Relaxed surfaces of CaLuNaF6 (Imm2)

Miller indices refer to the conventional cell with roughly a = 3.9 Å, b = 5.5 Å, c = 11.6 Å. A slab's termination, or an adsorbate's site, needn't be the most stable one. Unless it was free, the lattice is the bulk crystal's, which may come from another functional.

A (110) slab (4 Ca, 24 F, 4 Lu and 4 Na atoms), relaxed in r2SCAN:
36
Lattice="6.5565 0 0 -3.2289 5.7063 0 0 0 26.2561" pbc="T T F"
F -0.853 1.999 7.609
F 1.981 3.947 7.616
F -1.001 5.414 7.555
Ca -3.192 5.671 8.414
Na 3.329 1.935 8.458
Lu 0.011 3.764 8.51
F 1.127 1.908 9.238
F -2.083 3.814 9.228
F 1.082 5.66 9.315
F 0.134 3.812 10.718
F 6.443 0.06 10.756
F 3.374 1.827 10.889
Lu 4.363 0.015 11.568
Ca 1.186 1.848 11.572
Na 4.393 3.807 11.577
F 2.134 3.867 12.343
F -0.927 5.672 12.289
F 5.497 1.795 12.414
F 4.471 0.035 13.842
F 1.011 1.941 13.913
F -2.067 3.716 13.967
Na 2.175 0.005 14.679
Lu 5.461 1.898 14.688
Ca 2.301 3.76 14.684
F 3.397 1.867 15.367
F 6.447 0.066 15.5
F 0.074 3.709 15.539
F -1.068 1.974 16.941
F 2.22 3.783 17.018
F -1.019 5.638 17.028
Lu 0.055 3.84 17.746
Na 3.281 1.852 17.799
Ca -3.182 5.689 17.842
F 0.865 2.035 18.64
F 1.165 5.461 18.647
F -1.88 3.908 18.702

A (013) slab (4 Ca, 24 F, 4 Lu and 4 Na atoms), relaxed in r2SCAN with the first 18 atoms held:
36
Lattice="3.8127 0 0 1.9063 9.8768 0 0 0 26.2837" pbc="T T F"
F 1.906 7.787 10.713
F 1.906 1.202 10.908
F 3.813 4.324 10.853
Lu 3.813 2.262 11.565
Na 1.906 5.546 11.577
Ca 3.813 8.795 11.639
F 3.813 0.133 12.269
F 1.906 3.243 12.336
F 3.813 6.645 12.477
F 3.813 2.329 13.807
F 3.813 8.743 13.946
F 1.906 5.621 14.001
Na 3.813 0.088 14.67
Ca 1.906 3.337 14.732
Lu 3.813 6.681 14.658
F 3.813 4.552 15.363
F 1.906 7.662 15.429
F 1.906 1.187 15.57
F 1.906 9.575 7.555
F 1.906 3.432 7.677
F 3.813 6.844 7.682
Na 1.906 1.14 8.326
Ca 3.813 4.303 8.518
Lu 1.906 7.761 8.548
F 1.906 5.644 9.14
F 3.813 8.751 9.304
F 3.813 2.169 9.377
F 3.813 6.826 16.876
F 3.813 0.063 16.976
F 1.906 3.228 17.123
Lu 1.906 1.153 17.696
Ca 1.906 7.73 17.825
Na 3.813 4.653 17.949
F 1.906 5.754 18.649
F 3.813 9.023 18.593
F 3.813 1.828 18.67
